Relaxed structures: amorphous Al0.5Y0.5O0.91N0.39 on 4H-SiC

The learned potential PET-MAD made the insulator by melting and quenching. DFT then relaxed each cell, the stacks only partly.

A periodic stack with two interfaces, and hydrogen caps where the channel is cut (Al24C120H24N22O51Si120Y24), relaxed in r2SCAN:
385
Lattice="9.2284 5.328 0 -9.2284 5.328 0 0 0 46.1836" pbc="T T T"
Si -0.021 5.26 0.035
Si 1.576 2.662 0.056
Si -3.072 5.359 0.144
Si -1.549 2.669 0.157
Si 6.165 5.32 0.331
C 0.028 7.084 0.546
C 3.056 7.123 0.543
C 0.01 1.8 0.644
C 1.547 4.433 0.647
C -7.683 4.452 0.584
C 4.588 4.456 0.555
C -6.112 7.105 0.615
C -3.064 7.154 0.588
C -1.497 9.775 0.557
C -4.589 4.414 0.657
C -1.555 4.44 0.726
C 6.128 7.096 0.663
Si 0.01 1.776 2.526
Si -4.62 4.431 2.518
Si 1.54 4.443 2.518
Si 4.6 4.439 2.525
Si -6.139 7.098 2.498
Si -3.076 7.114 2.496
Si 0.011 7.102 2.463
Si 3.062 7.115 2.465
Si -1.52 9.764 2.517
Si 1.54 9.766 2.467
Si -1.536 4.443 2.567
Si 6.14 7.107 2.566
C -1.538 0.888 3.142
C 1.538 0.888 3.142
C -6.152 3.552 3.142
C -3.076 3.552 3.142
C 0 3.552 3.142
C 3.076 3.552 3.142
C 6.152 3.552 3.142
C -4.614 6.216 3.142
C -1.538 6.216 3.142
C 1.538 6.216 3.142
C 4.614 6.216 3.142
C 0 8.88 3.142
Si -1.538 0.888 5.036
Si 1.538 0.888 5.036
Si -6.152 3.552 5.036
Si -3.076 3.552 5.036
Si 0 3.552 5.036
Si 3.076 3.552 5.036
Si 6.152 3.552 5.036
Si -4.614 6.216 5.036
Si -1.538 6.216 5.036
Si 1.538 6.216 5.036
Si 4.614 6.216 5.036
Si 0 8.88 5.036
C -3.076 1.776 5.666
C 0 1.776 5.666
C 3.076 1.776 5.666
C -7.69 4.44 5.666
C -4.614 4.44 5.666
C -1.538 4.44 5.666
C 1.538 4.44 5.666
C 4.614 4.44 5.666
C 7.69 4.44 5.666
C -3.076 7.104 5.666
C 0 7.104 5.666
C 3.076 7.104 5.666
Si -3.076 1.776 7.554
Si 0 1.776 7.554
Si 3.076 1.776 7.554
Si -7.69 4.44 7.554
Si -4.614 4.44 7.554
Si -1.538 4.44 7.554
Si 1.538 4.44 7.554
Si 4.614 4.44 7.554
Si 7.69 4.44 7.554
Si -3.076 7.104 7.554
Si 0 7.104 7.554
Si 3.076 7.104 7.554
C 0 0 8.178
C -4.614 2.664 8.178
C -1.538 2.664 8.178
C 1.538 2.664 8.178
C 4.614 2.664 8.178
C -6.152 5.328 8.178
C -3.076 5.328 8.178
C 0 5.328 8.178
C 3.076 5.328 8.178
C 6.152 5.328 8.178
C -1.538 7.992 8.178
C 1.538 7.992 8.178
Si 0 0 10.071
Si -4.614 2.664 10.071
Si -1.538 2.664 10.071
Si 1.538 2.664 10.071
Si 4.614 2.664 10.071
Si -6.152 5.328 10.071
Si -3.076 5.328 10.071
Si 0 5.328 10.071
Si 3.076 5.328 10.071
Si 6.152 5.328 10.071
Si -1.538 7.992 10.071
Si 1.538 7.992 10.071
C -3.076 1.776 10.702
C 0 1.776 10.702
C 3.076 1.776 10.702
C -7.69 4.44 10.702
C -4.614 4.44 10.702
C -1.538 4.44 10.702
C 1.538 4.44 10.702
C 4.614 4.44 10.702
C 7.69 4.44 10.702
C -3.076 7.104 10.702
C 0 7.104 10.702
C 3.076 7.104 10.702
H -3.076 1.776 11.772
H 0 1.776 11.772
H 3.076 1.776 11.772
H -7.69 4.44 11.772
H -4.614 4.44 11.772
H -1.538 4.44 11.772
H 1.538 4.44 11.772
H 4.614 4.44 11.772
H 7.69 4.44 11.772
H -3.076 7.104 11.772
H 0 7.104 11.772
H 3.076 7.104 11.772
H -3.076 1.776 15.632
H 0 1.776 15.632
H 3.076 1.776 15.632
H -7.69 4.44 15.632
H -4.614 4.44 15.632
H -1.538 4.44 15.632
H 1.538 4.44 15.632
H 4.614 4.44 15.632
H 7.69 4.44 15.632
H -3.076 7.104 15.632
H 0 7.104 15.632
H 3.076 7.104 15.632
C -3.076 1.776 16.702
C 0 1.776 16.702
C 3.076 1.776 16.702
C -7.69 4.44 16.702
C -4.614 4.44 16.702
C -1.538 4.44 16.702
C 1.538 4.44 16.702
C 4.614 4.44 16.702
C 7.69 4.44 16.702
C -3.076 7.104 16.702
C 0 7.104 16.702
C 3.076 7.104 16.702
Si 0 0 17.333
Si -4.614 2.664 17.333
Si -1.538 2.664 17.333
Si 1.538 2.664 17.333
Si 4.614 2.664 17.333
Si -6.152 5.328 17.333
Si -3.076 5.328 17.333
Si 0 5.328 17.333
Si 3.076 5.328 17.333
Si 6.152 5.328 17.333
Si -1.538 7.992 17.333
Si 1.538 7.992 17.333
C 0 0 19.227
C -4.614 2.664 19.227
C -1.538 2.664 19.227
C 1.538 2.664 19.227
C 4.614 2.664 19.227
C -6.152 5.328 19.227
C -3.076 5.328 19.227
C 0 5.328 19.227
C 3.076 5.328 19.227
C 6.152 5.328 19.227
C -1.538 7.992 19.227
C 1.538 7.992 19.227
Si -3.076 1.776 19.85
Si 0 1.776 19.85
Si 3.076 1.776 19.85
Si -7.69 4.44 19.85
Si -4.614 4.44 19.85
Si -1.538 4.44 19.85
Si 1.538 4.44 19.85
Si 4.614 4.44 19.85
Si 7.69 4.44 19.85
Si -3.076 7.104 19.85
Si 0 7.104 19.85
Si 3.076 7.104 19.85
C -3.076 1.776 21.738
C 0 1.776 21.738
C 3.076 1.776 21.738
C -7.69 4.44 21.738
C -4.614 4.44 21.738
C -1.538 4.44 21.738
C 1.538 4.44 21.738
C 4.614 4.44 21.738
C 7.69 4.44 21.738
C -3.076 7.104 21.738
C 0 7.104 21.738
C 3.076 7.104 21.738
Si -1.538 0.888 22.369
Si 1.538 0.888 22.369
Si -6.152 3.552 22.369
Si -3.076 3.552 22.369
Si 0 3.552 22.369
Si 3.076 3.552 22.369
Si 6.152 3.552 22.369
Si -4.614 6.216 22.369
Si -1.538 6.216 22.369
Si 1.538 6.216 22.369
Si 4.614 6.216 22.369
Si 0 8.88 22.369
C -1.538 0.888 24.262
C 1.538 0.888 24.262
C -6.152 3.552 24.262
C -3.076 3.552 24.262
C 0 3.552 24.262
C 3.076 3.552 24.262
C 6.152 3.552 24.262
C -4.614 6.216 24.262
C -1.538 6.216 24.262
C 1.538 6.216 24.262
C 4.614 6.216 24.262
C 0 8.88 24.262
Si 0.005 1.774 24.877
Si 3.071 1.778 24.893
Si -4.618 4.439 24.903
Si -1.536 4.442 24.877
Si 1.542 4.445 24.913
Si 4.613 4.44 24.902
Si -3.077 7.104 24.891
Si 0.005 7.098 24.936
Si 3.07 7.107 24.912
Si 6.15 7.101 24.878
Si -1.542 9.751 24.881
Si 1.536 9.759 24.901
C -1.533 4.429 26.742
C 0.003 1.76 26.77
C 3.059 1.777 26.784
C -4.624 4.442 26.817
C 1.556 4.441 26.809
C 4.613 4.445 26.81
C -3.093 7.096 26.764
C 0.009 7.082 26.836
C 3.072 7.122 26.795
C 6.155 7.092 26.769
C -1.555 9.723 26.757
C 1.523 9.754 26.792
Si -1.529 2.667 27.31
Si -0.033 10.614 27.341
Si 1.528 2.67 27.397
Si 4.603 2.66 27.401
Si -6.189 5.327 27.396
Si -3.054 5.324 27.358
Si 6.169 5.304 27.353
Si 4.604 7.985 27.418
Si 0.011 5.298 27.485
Si 3.082 5.375 27.46
Si -1.549 7.935 27.475
Si 1.54 7.986 27.532
O -4.427 2.585 29.044
O -1.523 2.609 29.009
O 4.488 2.638 29.046
O -6.242 5.42 29.05
O -2.948 5.413 29.01
O -0.198 10.534 28.985
O 1.379 2.679 29.089
O 6.355 5.404 29.055
O 3.144 5.454 29.082
O 1.631 8.049 29.137
N -0.116 5.131 29.174
N -1.617 7.901 29.192
Al -3.007 1.79 29.651
Al -1.55 9.595 29.84
Al -0.117 3.454 29.926
Al -1.442 6.162 29.892
Y -4.599 6.089 30.237
Y -7.981 5.968 30.449
Y 3.245 3.85 30.45
Y 2.191 7.256 31.106
O -2.949 1.959 31.336
O 0.028 2.387 31.391
O 2.962 1.716 31.537
O 1.554 4.943 31.619
N -1.305 9.895 31.598
N -1.592 5.632 31.662
O -4.372 4.578 31.82
O -7.455 4.411 31.889
O 4.749 4.144 31.98
Al -4.057 2.854 32.343
Al 0.073 5.717 32.496
Al 0.143 9.208 32.506
N 3.783 7.099 32.814
N 0.565 7.437 32.777
Al -2.884 5.181 32.87
Y -1.65 1.176 32.964
Y 1.445 3.001 33.126
Al 4.145 5.287 33.237
Y -5.901 5.38 33.318
Y -2.775 8.819 33.275
N -2.994 3.484 33.757
N -3.547 6.59 33.918
O 0.282 4.724 33.997
O 5.79 5.535 34.01
O 1.88 1.212 34.248
N -0.348 9.864 34.161
N 3.087 4.12 34.308
O -0.482 2.071 34.681
Y 1.004 8.028 34.994
Al 0.43 0.581 35.052
O -6.225 3.978 35.059
Y 4.52 7.533 35.23
Al 1.657 4.955 35.319
Y -1.543 3.838 35.401
Al -3.749 6.78 35.733
Al 3.524 3.139 35.873
N 2.502 6.571 35.922
O 5.384 3.279 36.221
O 0.037 5.378 36.391
Al -6.376 4.969 36.542
N -5.442 6.582 36.537
O -2.944 2.605 36.584
N 2.074 3.736 36.829
N -8.25 5.381 36.767
O -2.606 5.924 36.802
O -0.466 8.075 36.852
Al -0.985 6.45 37.279
Al -0.293 9.667 37.611
Al 5.819 3.936 37.868
O -5.638 4.013 37.853
Y 2.018 5.691 37.857
Y 1.613 1.921 38.004
O 7.298 4.99 37.998
O 4.383 4.759 38.541
Y -2.407 2.094 38.56
Y -4.224 5.899 38.661
O -2.996 7.856 38.895
O -0.354 6.166 38.951
O -0.25 2.389 39.235
O 0.378 9.272 39.276
N -2.883 4.243 39.629
N -6.648 6.001 39.645
Y 2.657 8.879 39.695
O 2.735 6.643 39.775
Al 4.182 5.648 40.033
O 5.591 6.676 40.133
Y -1.208 7.896 40.151
Y -0.785 4.495 40.329
Y 0.282 0.372 40.806
Al -3.717 4.43 41.253
Al -6.099 6.131 41.345
N -4.307 6.159 41.527
O 4.325 5.015 41.71
O -1.203 6.37 41.727
O -5.051 3.284 41.775
O -1.242 1.473 41.903
O -0.536 9.188 41.876
O 0.908 4.419 42.07
O -7.131 4.763 42.156
Y 5.768 6.788 42.21
O 1.938 1.862 42.267
O -2.467 3.806 42.421
Y 3.041 3.802 42.995
Y -0.187 2.848 43.225
Y 0.508 6.325 43.156
Y -3.027 6.964 43.195
Al -6.053 3.661 43.43
Al -0.122 9.184 43.612
Al -7.404 6.056 43.72
Al -3.076 3.725 44.049
N 1.531 8.158 44.192
N 0.138 0.209 44.354
N -4.546 2.71 44.357
O 4.636 2.8 44.425
N -1.36 8.017 44.352
N -5.973 5.269 44.452
O 2.847 5.315 44.481
O 1.626 2.542 44.591
O -0.126 4.946 44.615
O -1.775 2.713 44.715
O -2.988 5.338 44.671
Si -1.487 7.977 46.045
Si 1.542 8.034 45.971
Si 0.056 0.071 46.077
Si 4.616 2.676 46.083
Si -6.088 5.309 46.13
Si 3.011 5.363 46.101
Si 4.588 7.979 46.089

A periodic stack with two interfaces, and hydrogen caps where the channel is cut (Al24C120H24N22O51Si120Y24), relaxed in r2SCAN:
385
Lattice="9.2284 5.328 0 -9.2284 5.328 0 0 0 46.1593" pbc="T T T"
Si -4.602 2.694 0.017
Si 1.544 2.654 0.008
Si -3.047 5.304 0.034
Si 1.515 8.032 0.013
Si 4.655 2.721 0.14
Si 6.123 5.368 0.068
C -3.084 1.802 0.642
C -0.001 1.789 0.611
C -1.515 4.431 0.63
C 1.553 4.444 0.614
C -7.67 4.474 0.563
C -4.607 4.457 0.611
C 7.683 4.451 0.596
C -6.12 7.11 0.604
C -3.044 7.107 0.599
C 0.014 7.098 0.59
C 3.064 7.137 0.605
C 4.6 4.476 0.685
Si -3.073 1.785 2.517
Si -0.006 1.777 2.492
Si -7.682 4.45 2.481
Si -4.617 4.443 2.505
Si -1.531 4.431 2.507
Si 1.539 4.439 2.508
Si 4.607 4.448 2.549
Si 7.691 4.441 2.492
Si -6.149 7.096 2.506
Si -3.063 7.103 2.511
Si 0.001 7.102 2.501
Si 3.071 7.11 2.512
C -1.538 0.888 3.142
C 1.538 0.888 3.142
C -6.152 3.552 3.142
C -3.076 3.552 3.142
C 0 3.552 3.142
C 3.076 3.552 3.142
C 6.152 3.552 3.142
C -4.614 6.216 3.142
C -1.538 6.216 3.142
C 1.538 6.216 3.142
C 4.614 6.216 3.142
C 0 8.88 3.142
Si -1.538 0.888 5.036
Si 1.538 0.888 5.036
Si -6.152 3.552 5.036
Si -3.076 3.552 5.036
Si 0 3.552 5.036
Si 3.076 3.552 5.036
Si 6.152 3.552 5.036
Si -4.614 6.216 5.036
Si -1.538 6.216 5.036
Si 1.538 6.216 5.036
Si 4.614 6.216 5.036
Si 0 8.88 5.036
C -3.076 1.776 5.666
C 0 1.776 5.666
C 3.076 1.776 5.666
C -7.69 4.44 5.666
C -4.614 4.44 5.666
C -1.538 4.44 5.666
C 1.538 4.44 5.666
C 4.614 4.44 5.666
C 7.69 4.44 5.666
C -3.076 7.104 5.666
C 0 7.104 5.666
C 3.076 7.104 5.666
Si -3.076 1.776 7.554
Si 0 1.776 7.554
Si 3.076 1.776 7.554
Si -7.69 4.44 7.554
Si -4.614 4.44 7.554
Si -1.538 4.44 7.554
Si 1.538 4.44 7.554
Si 4.614 4.44 7.554
Si 7.69 4.44 7.554
Si -3.076 7.104 7.554
Si 0 7.104 7.554
Si 3.076 7.104 7.554
C 0 0 8.178
C -4.614 2.664 8.178
C -1.538 2.664 8.178
C 1.538 2.664 8.178
C 4.614 2.664 8.178
C -6.152 5.328 8.178
C -3.076 5.328 8.178
C 0 5.328 8.178
C 3.076 5.328 8.178
C 6.152 5.328 8.178
C -1.538 7.992 8.178
C 1.538 7.992 8.178
Si 0 0 10.071
Si -4.614 2.664 10.071
Si -1.538 2.664 10.071
Si 1.538 2.664 10.071
Si 4.614 2.664 10.071
Si -6.152 5.328 10.071
Si -3.076 5.328 10.071
Si 0 5.328 10.071
Si 3.076 5.328 10.071
Si 6.152 5.328 10.071
Si -1.538 7.992 10.071
Si 1.538 7.992 10.071
C -3.076 1.776 10.702
C 0 1.776 10.702
C 3.076 1.776 10.702
C -7.69 4.44 10.702
C -4.614 4.44 10.702
C -1.538 4.44 10.702
C 1.538 4.44 10.702
C 4.614 4.44 10.702
C 7.69 4.44 10.702
C -3.076 7.104 10.702
C 0 7.104 10.702
C 3.076 7.104 10.702
H -3.076 1.776 11.772
H 0 1.776 11.772
H 3.076 1.776 11.772
H -7.69 4.44 11.772
H -4.614 4.44 11.772
H -1.538 4.44 11.772
H 1.538 4.44 11.772
H 4.614 4.44 11.772
H 7.69 4.44 11.772
H -3.076 7.104 11.772
H 0 7.104 11.772
H 3.076 7.104 11.772
H -3.076 1.776 15.632
H 0 1.776 15.632
H 3.076 1.776 15.632
H -7.69 4.44 15.632
H -4.614 4.44 15.632
H -1.538 4.44 15.632
H 1.538 4.44 15.632
H 4.614 4.44 15.632
H 7.69 4.44 15.632
H -3.076 7.104 15.632
H 0 7.104 15.632
H 3.076 7.104 15.632
C -3.076 1.776 16.702
C 0 1.776 16.702
C 3.076 1.776 16.702
C -7.69 4.44 16.702
C -4.614 4.44 16.702
C -1.538 4.44 16.702
C 1.538 4.44 16.702
C 4.614 4.44 16.702
C 7.69 4.44 16.702
C -3.076 7.104 16.702
C 0 7.104 16.702
C 3.076 7.104 16.702
Si 0 0 17.333
Si -4.614 2.664 17.333
Si -1.538 2.664 17.333
Si 1.538 2.664 17.333
Si 4.614 2.664 17.333
Si -6.152 5.328 17.333
Si -3.076 5.328 17.333
Si 0 5.328 17.333
Si 3.076 5.328 17.333
Si 6.152 5.328 17.333
Si -1.538 7.992 17.333
Si 1.538 7.992 17.333
C 0 0 19.227
C -4.614 2.664 19.227
C -1.538 2.664 19.227
C 1.538 2.664 19.227
C 4.614 2.664 19.227
C -6.152 5.328 19.227
C -3.076 5.328 19.227
C 0 5.328 19.227
C 3.076 5.328 19.227
C 6.152 5.328 19.227
C -1.538 7.992 19.227
C 1.538 7.992 19.227
Si -3.076 1.776 19.85
Si 0 1.776 19.85
Si 3.076 1.776 19.85
Si -7.69 4.44 19.85
Si -4.614 4.44 19.85
Si -1.538 4.44 19.85
Si 1.538 4.44 19.85
Si 4.614 4.44 19.85
Si 7.69 4.44 19.85
Si -3.076 7.104 19.85
Si 0 7.104 19.85
Si 3.076 7.104 19.85
C -3.076 1.776 21.738
C 0 1.776 21.738
C 3.076 1.776 21.738
C -7.69 4.44 21.738
C -4.614 4.44 21.738
C -1.538 4.44 21.738
C 1.538 4.44 21.738
C 4.614 4.44 21.738
C 7.69 4.44 21.738
C -3.076 7.104 21.738
C 0 7.104 21.738
C 3.076 7.104 21.738
Si -1.538 0.888 22.369
Si 1.538 0.888 22.369
Si -6.152 3.552 22.369
Si -3.076 3.552 22.369
Si 0 3.552 22.369
Si 3.076 3.552 22.369
Si 6.152 3.552 22.369
Si -4.614 6.216 22.369
Si -1.538 6.216 22.369
Si 1.538 6.216 22.369
Si 4.614 6.216 22.369
Si 0 8.88 22.369
C -1.538 0.888 24.262
C 1.538 0.888 24.262
C -6.152 3.552 24.262
C -3.076 3.552 24.262
C 0 3.552 24.262
C 3.076 3.552 24.262
C 6.152 3.552 24.262
C -4.614 6.216 24.262
C -1.538 6.216 24.262
C 1.538 6.216 24.262
C 4.614 6.216 24.262
C 0 8.88 24.262
Si -3.063 1.774 24.88
Si 0.001 1.781 24.946
Si -4.627 4.444 24.876
Si -1.539 4.436 24.911
Si 1.535 4.426 24.912
Si 4.614 4.435 24.872
Si 7.692 4.441 24.901
Si -6.156 7.099 24.903
Si -3.071 7.096 24.865
Si 0 7.103 24.889
Si 3.064 7.091 24.888
Si 1.535 9.768 24.913
C -4.67 4.426 26.745
C 4.614 4.408 26.748
C -3.061 7.076 26.74
C 6.164 7.09 26.743
C -1.548 4.437 26.797
C 1.528 4.407 26.82
C -6.143 7.086 26.804
C -0.002 7.1 26.772
C 3.045 7.056 26.811
C -1.549 9.759 26.81
C 1.518 9.761 26.824
C -0.001 1.777 26.911
Si 4.609 7.962 27.244
Si -4.575 7.954 27.312
Si -3.128 5.292 27.38
Si -0.01 5.336 27.444
Si 3.082 5.251 27.382
Si 6.121 5.324 27.416
Si -1.536 7.97 27.361
Si 1.503 7.984 27.435
Si 1.583 2.644 27.545
Si -1.579 2.684 27.527
Si -6.182 5.323 27.496
Si -0.026 10.634 27.459
O 4.643 7.972 28.879
O 6.032 5.343 29.019
O -4.435 7.928 29
O -1.606 7.877 29.024
O 3.19 5.09 29.076
N -3.334 5.305 29.081
O -6.37 5.415 29.146
O 0.055 5.393 29.058
O 1.481 7.965 29.095
O -0.029 10.606 29.157
N 1.795 2.608 29.332
N -1.744 2.788 29.262
Al -3.329 3.606 29.702
Al -2.935 6.935 29.726
Al 3.438 3.439 29.848
Al 1.316 0.795 30.108
Y 3.133 7.069 30.151
Y 0.037 3.765 30.409
Y 7.226 6.105 30.585
Y -0.187 8.628 30.694
O 0.029 1.619 31.195
O -4.324 3.434 31.204
Y -5.117 5.514 31.273
O 4.078 3.17 31.477
O -7.456 4.984 31.484
N -2.923 6.663 31.512
N 7.288 4.274 31.86
O 2.932 5.917 31.925
Al -3.226 8.316 32.228
N 0.376 7.489 32.482
O -2.338 1.822 32.702
Al -0.549 2.179 32.806
N -0.249 3.991 32.762
Y -1.252 5.969 33.035
Al 1.829 6.667 33.066
Y -4.208 2.959 33.435
Y 3.606 4.157 33.426
O -5.061 5.114 33.381
Y 1.138 9.719 33.795
O -0.086 0.951 33.954
O 2.791 7.922 34.009
Y 6.983 5.285 34.087
N -3.611 8.43 34.054
O 4.689 6.021 34.231
O 1.996 5.548 34.487
O 2.545 2.737 34.686
Y -5.378 6.408 35.075
Al 3.293 6.605 35.133
O -1.276 5.873 35.192
Y 0.654 3.801 35.276
O -0.603 9.31 35.319
O -3.899 3.201 35.584
O -6.986 4.898 35.742
Y -2.255 7.868 35.826
O 6.479 5.845 36.32
Al -2.699 2.254 36.54
N -1.064 2.951 36.616
O -3.743 6.147 36.634
O 3.259 6.719 36.852
Y -5.47 3.764 37.241
Y -1.754 5.07 37.202
Y 0.398 10.173 37.184
N 0.952 4.42 37.466
O -0.844 7.137 37.704
Y 4.967 5.305 37.763
N -3.415 8.617 37.761
O -3.555 2.528 38.095
Y 1.278 6.457 38.053
Al 0.004 2.982 38.169
O -5.705 5.708 38.187
Al -4.355 6.99 38.239
O 1.772 8.812 38.269
Al -1.964 8.044 38.789
N 0.551 1.265 38.9
O -0.951 9.498 39.127
O 3.482 2.591 39.217
O -1.212 3.972 39.438
Al -6.835 6.505 39.35
N -2.972 6.645 39.597
O 4.562 6.288 39.803
Al -3.404 2.241 39.858
Al 8.555 5.599 40.17
O 1.735 6.636 40.182
Al -2.541 5.066 40.425
O -3.905 3.822 40.535
Y 1.636 8.892 40.544
N -1.937 1.518 40.765
O -6.676 5.523 40.846
Y 4.667 2.903 40.999
Al 3.263 6.331 40.962
Al -1.014 3.116 41.08
N 0.036 9.845 41.825
O 0.456 2.658 41.864
O 3.434 4.925 41.934
N -1.821 4.512 42.031
O 3.213 7.74 42.136
N 5.972 4.109 42.375
O 3.075 2.486 42.467
O -3.833 6.667 42.595
Y 1.444 0.887 42.809
Y -4.262 4.27 42.847
Y 1.596 4.152 43.034
Y 7.396 6.011 43.077
Al -2.809 7.974 43.346
Al 4.616 4.722 43.5
Al -0.01 8.998 43.602
Al -5.245 6.977 43.671
Al -1.502 4.368 43.807
Al 3.01 7.245 43.85
N -5.938 5.441 44.261
N -1.356 7.974 44.348
N -1.66 2.639 44.352
N 9.207 5.316 44.39
N 3.116 5.465 44.404
O 1.504 8.044 44.428
O 1.649 2.611 44.544
O -0.006 5.119 44.475
O -2.942 5.179 44.549
O 4.436 8.069 44.506
O 4.802 2.913 44.597
O 5.888 5.448 44.602
Si -6.107 5.346 46.005
Si -0.006 0.038 46.088
Si -1.55 2.639 46.051
Si 0.017 5.301 46.147
Si 3.073 5.353 46.147
Si -1.5 7.999 46.067
